Relaxed structures: P-4m2 HgCdTe2(100) [zincblende (110)] on Fm-3m CeO2(110)

2 cells of HgCdTe2(100) on 3 of CeO2(110), with [001] along [1-1-2]; the film is strained by +1.9% and +1.3% in the plane and −1.4% along its normal. The learned potential PET-MAD placed the film on the substrate, for up to three pairs of terminations. DFT then relaxed up to 6 Å on each side of the interface, with the rest of the substrate held and the rest of the film rigid, and the same atoms of each slab alone.

The interface (10 Cd, 30 Ce, 10 Hg, 60 O and 20 Te atoms), relaxed in r2SCAN+rVV10:
130
Lattice="3.8341 5.4222 0 -7.6681 5.4222 0 0 0 53.76" pbc="T T F"
O 0 1.415 6.896
O -3.842 3.987 6.9
O -0.008 3.988 6.9
O -3.834 6.837 6.896
O 0 6.837 6.896
O -3.843 9.41 6.9
Ce -1.916 2.706 7.024
Ce -5.75 8.128 7.024
Ce -1.916 8.128 7.024
Ce -3.833 5.419 8.659
Ce 0.001 5.419 8.659
Ce -3.833 10.841 8.659
O -1.915 1.36 8.771
O -1.917 4.057 8.771
O 1.917 4.057 8.771
O -5.748 6.782 8.771
O -1.915 6.782 8.771
O -1.917 9.479 8.771
O 0.001 1.354 10.687
Ce -1.917 2.711 10.731
Ce 1.918 2.711 10.731
O -3.835 4.06 10.686
O -0.001 4.06 10.686
O -3.833 6.776 10.687
O 0.001 6.776 10.687
Ce -1.916 8.133 10.731
O -3.835 9.482 10.686
Ce 0 0 12.595
O -1.917 1.356 12.595
O -5.751 4.067 12.595
O -1.917 4.067 12.595
O 1.917 4.067 12.595
Ce -3.834 5.422 12.595
Ce 0 5.422 12.595
O -5.751 6.778 12.595
O -1.917 6.778 12.595
O 0 1.356 14.512
Ce -1.917 2.711 14.512
Ce 1.917 2.711 14.512
O -3.834 4.067 14.512
O 0 4.067 14.512
O -3.834 6.778 14.512
O 0 6.778 14.512
Ce -1.917 8.133 14.512
O -3.834 9.489 14.512
Ce 0 0 16.429
O -1.917 1.356 16.429
O -5.751 4.067 16.429
O -1.917 4.067 16.429
O 1.917 4.067 16.429
Ce -3.834 5.422 16.429
Ce 0 5.422 16.429
O -5.751 6.778 16.429
O -1.917 6.778 16.429
O 0 1.356 18.346
Ce -1.917 2.711 18.346
Ce 1.917 2.711 18.346
O -3.834 4.067 18.346
O 0 4.067 18.346
O -3.834 6.778 18.346
O 0 6.778 18.346
Ce -1.917 8.133 18.346
O -3.834 9.489 18.346
O 1.912 4.065 20.247
Ce -3.831 5.427 20.239
Ce 0.002 5.426 20.24
Ce 3.832 5.421 20.246
O -1.924 6.773 20.247
O -1.897 1.354 20.273
O -5.762 4.077 20.285
O -1.895 4.064 20.267
O -5.766 6.785 20.272
O -3.851 6.782 22.146
O -0.012 6.782 22.143
O 0.021 1.362 22.236
Ce -1.91 2.711 22.208
O -3.783 4.064 22.176
O 0.06 4.096 22.211
Ce -5.744 8.137 22.222
Ce -1.927 8.143 22.241
O -3.932 9.508 22.192
O -5.809 4.197 23.92
Ce -7.652 5.426 24.023
Ce -3.834 5.426 23.964
Ce -0.036 5.478 23.985
O -1.906 6.72 24.029
O -1.823 4.1 24.099
O -5.637 6.805 24.146
O 1.792 6.773 24.059
O 1.947 4.131 24.328
Cd -2.117 2.851 25.962
Cd -5.631 8.102 26.007
Te -0.163 1.26 26.977
Te -4.08 4.492 26.952
Te -0.615 5.275 28.289
Te -4.258 8.188 28.496
Hg -1.385 7.928 28.616
Hg 2.014 5.161 29.042
Te -0.495 1.423 30.837
Te -4.329 4.134 30.837
Cd -1.478 4.098 30.835
Cd -5.312 6.809 30.835
Hg 2.37 5.44 33.11
Te -0.486 5.47 33.108
Te -4.32 8.181 33.108
Hg -1.464 8.151 33.11
Te -0.495 1.423 35.383
Te -4.329 4.134 35.383
Cd -1.478 4.098 35.381
Cd -5.312 6.809 35.381
Hg 2.37 5.44 37.656
Te -0.486 5.47 37.654
Te -4.32 8.181 37.654
Hg -1.464 8.151 37.656
Te -0.495 1.423 39.928
Te -4.329 4.134 39.928
Cd -1.478 4.098 39.927
Cd -5.312 6.809 39.927
Hg 2.37 5.44 42.202
Te -0.486 5.47 42.2
Te -4.32 8.181 42.2
Hg -1.464 8.151 42.202
Te -0.454 1.454 44.464
Cd -1.433 4.137 44.536
Te -4.288 4.165 44.464
Cd -5.267 6.848 44.536
Hg 2.113 5.072 46.168
Hg -1.721 7.783 46.168
Te -0.554 5.369 46.927
Te -4.388 8.08 46.927

The strained slab of P-4m2 HgCdTe2(100) [zincblende (110)] alone (10 Cd, 10 Hg and 20 Te atoms), relaxed in r2SCAN+rVV10:
40
Lattice="3.8341 5.4222 0 -7.6681 5.4222 0 0 0 34.56" pbc="T T F"
Te -0.557 1.346 6.869
Te -4.392 4.057 6.869
Cd -1.739 3.742 7.666
Cd -5.573 6.453 7.666
Hg 2.405 5.534 9.232
Hg -1.429 8.245 9.232
Te -0.47 5.535 9.373
Te -4.305 8.246 9.373
Te -0.498 1.434 11.611
Te -4.332 4.145 11.611
Cd -1.481 4.109 11.609
Cd -5.315 6.82 11.609
Te -0.489 5.481 13.882
Hg 2.367 5.451 13.884
Te -4.323 8.192 13.882
Hg -1.467 8.162 13.884
Te -0.498 1.434 16.157
Te -4.332 4.145 16.157
Cd -1.481 4.109 16.155
Cd -5.315 6.82 16.155
Te -0.489 5.481 18.428
Hg 2.367 5.451 18.43
Te -4.323 8.192 18.428
Hg -1.467 8.162 18.43
Te -0.498 1.434 20.703
Te -4.332 4.145 20.703
Cd -1.481 4.109 20.701
Cd -5.315 6.82 20.701
Te -0.489 5.481 22.974
Hg 2.367 5.451 22.976
Te -4.323 8.192 22.974
Hg -1.467 8.162 22.976
Te -0.457 1.465 25.238
Te -4.291 4.176 25.238
Cd -1.436 4.148 25.31
Cd -5.27 6.859 25.31
Hg 2.11 5.083 26.942
Hg -1.724 7.794 26.942
Te -0.557 5.38 27.701
Te -4.391 8.091 27.701

The interface (10 Cd, 30 Ce, 10 Hg, 60 O and 20 Te atoms), relaxed in r2SCAN+rVV10:
130
Lattice="3.8341 5.4222 0 -7.6681 5.4222 0 0 0 56" pbc="T T F"
O 0 1.415 7.613
O -3.842 3.987 7.618
O -0.008 3.988 7.618
O -3.834 6.837 7.613
O 0 6.837 7.613
O -3.843 9.41 7.618
Ce -1.916 2.706 7.742
Ce -5.75 8.128 7.742
Ce -1.916 8.128 7.742
Ce -3.833 5.419 9.377
Ce 0.001 5.419 9.377
Ce -3.833 10.841 9.377
O -1.915 1.36 9.488
O -1.917 4.057 9.489
O 1.917 4.057 9.489
O -5.748 6.782 9.488
O -1.915 6.782 9.488
O -1.917 9.479 9.489
O 0.001 1.354 11.405
Ce -1.917 2.711 11.449
Ce 1.918 2.711 11.449
O -3.835 4.06 11.404
O -0.001 4.06 11.404
O -3.833 6.776 11.405
O 0.001 6.776 11.405
Ce -1.916 8.133 11.449
O -3.835 9.482 11.404
Ce 0 0 13.313
O -1.917 1.356 13.313
O -5.751 4.067 13.313
O -1.917 4.067 13.313
O 1.917 4.067 13.313
Ce -3.834 5.422 13.313
Ce 0 5.422 13.313
O -5.751 6.778 13.313
O -1.917 6.778 13.313
O 0 1.356 15.23
Ce -1.917 2.711 15.23
Ce 1.917 2.711 15.23
O -3.834 4.067 15.23
O 0 4.067 15.23
O -3.834 6.778 15.23
O 0 6.778 15.23
Ce -1.917 8.133 15.23
O -3.834 9.489 15.23
Ce 0 0 17.147
O -1.917 1.356 17.147
O -5.751 4.067 17.147
O -1.917 4.067 17.147
O 1.917 4.067 17.147
Ce -3.834 5.422 17.147
Ce 0 5.422 17.147
O -5.751 6.778 17.147
O -1.917 6.778 17.147
O 0 1.356 19.064
Ce -1.917 2.711 19.064
Ce 1.917 2.711 19.064
O -3.834 4.067 19.064
O 0 4.067 19.064
O -3.834 6.778 19.064
O 0 6.778 19.064
Ce -1.917 8.133 19.064
O -3.834 9.489 19.064
Ce 0.001 0 20.95
Ce -3.835 5.423 20.945
Ce 0.004 5.421 20.947
O -1.907 4.069 20.985
O 1.916 4.068 20.981
O -5.748 6.776 20.987
O -1.917 6.775 20.979
O 1.918 6.776 20.976
O -1.923 9.491 20.977
O -0.006 1.352 22.898
O -3.842 4.061 22.871
O 0.02 4.075 22.918
O -3.826 6.776 22.901
O 0.005 6.771 22.887
O -3.839 9.499 22.898
Ce -1.917 2.713 22.977
Ce -5.746 8.133 22.993
Ce -1.916 8.131 22.984
Ce -3.838 5.405 24.64
Ce -7.663 5.425 24.657
Ce 0.01 5.44 24.652
O -5.754 4.134 24.77
O -1.949 4.132 24.758
O 1.962 4.131 24.834
O -5.771 6.719 24.773
O -1.872 6.707 24.798
O 1.903 6.715 24.788
Te -0.341 3.256 27.457
Te -4.057 6.155 27.848
Hg -5.404 8.574 28.23
Hg -1.384 5.682 28.33
Cd -1.091 2.115 29.941
Cd -5.018 4.705 30.023
Te -0.107 7.506 30.024
Te -4.016 10.261 29.996
Te -0.166 3.433 32.276
Te -4 6.144 32.276
Hg -1.146 6.116 32.278
Hg -4.98 8.827 32.278
Cd -1.129 2.04 34.549
Cd -4.963 4.751 34.549
Te -0.145 7.498 34.55
Te -3.979 10.209 34.55
Te -0.166 3.433 36.822
Te -4 6.144 36.822
Hg -1.146 6.116 36.824
Hg -4.98 8.827 36.824
Cd -1.129 2.04 39.095
Cd -4.963 4.751 39.095
Te -0.145 7.498 39.096
Te -3.979 10.209 39.096
Te -0.166 3.433 41.368
Te -4 6.144 41.368
Hg -1.146 6.116 41.37
Hg -4.98 8.827 41.37
Cd -1.129 2.04 43.641
Cd -4.963 4.751 43.641
Te -0.145 7.498 43.642
Te -3.979 10.209 43.642
Te -0.122 3.463 45.879
Te -3.956 6.174 45.879
Hg -1.078 6.177 46.019
Hg -4.912 8.888 46.019
Cd -1.381 1.68 47.609
Cd -5.215 4.391 47.609
Te -0.224 7.382 48.398
Te -4.058 10.093 48.398

The strained slab of P-4m2 HgCdTe2(100) [zincblende (110)] alone (10 Cd, 10 Hg and 20 Te atoms), relaxed in r2SCAN+rVV10:
40
Lattice="3.8341 5.4222 0 -7.6681 5.4222 0 0 0 34.56" pbc="T T F"
Te -0.171 3.342 6.874
Te -4.006 6.053 6.874
Hg -1.366 5.72 7.66
Hg -5.2 8.431 7.663
Cd -1.056 2.082 9.232
Cd -4.89 4.793 9.232
Te -0.074 7.537 9.342
Te -3.908 10.249 9.343
Te -0.114 3.418 11.58
Te -3.948 6.13 11.58
Hg -1.095 6.101 11.582
Hg -4.929 8.812 11.582
Cd -1.077 2.026 13.853
Cd -4.911 4.737 13.853
Te -0.093 7.484 13.854
Te -3.927 10.195 13.854
Te -0.114 3.418 16.126
Te -3.948 6.13 16.126
Hg -1.095 6.101 16.128
Hg -4.929 8.812 16.128
Cd -1.077 2.026 18.399
Cd -4.911 4.737 18.399
Te -0.093 7.484 18.4
Te -3.927 10.195 18.4
Te -0.114 3.418 20.672
Te -3.948 6.13 20.672
Hg -1.095 6.101 20.674
Hg -4.929 8.812 20.674
Cd -1.077 2.026 22.945
Cd -4.911 4.737 22.945
Te -0.093 7.484 22.946
Te -3.927 10.195 22.946
Te -0.071 3.448 25.183
Te -3.905 6.16 25.183
Hg -1.026 6.163 25.323
Hg -4.861 8.874 25.323
Cd -1.329 1.665 26.914
Cd -5.164 4.377 26.914
Te -0.173 7.367 27.702
Te -4.007 10.078 27.702
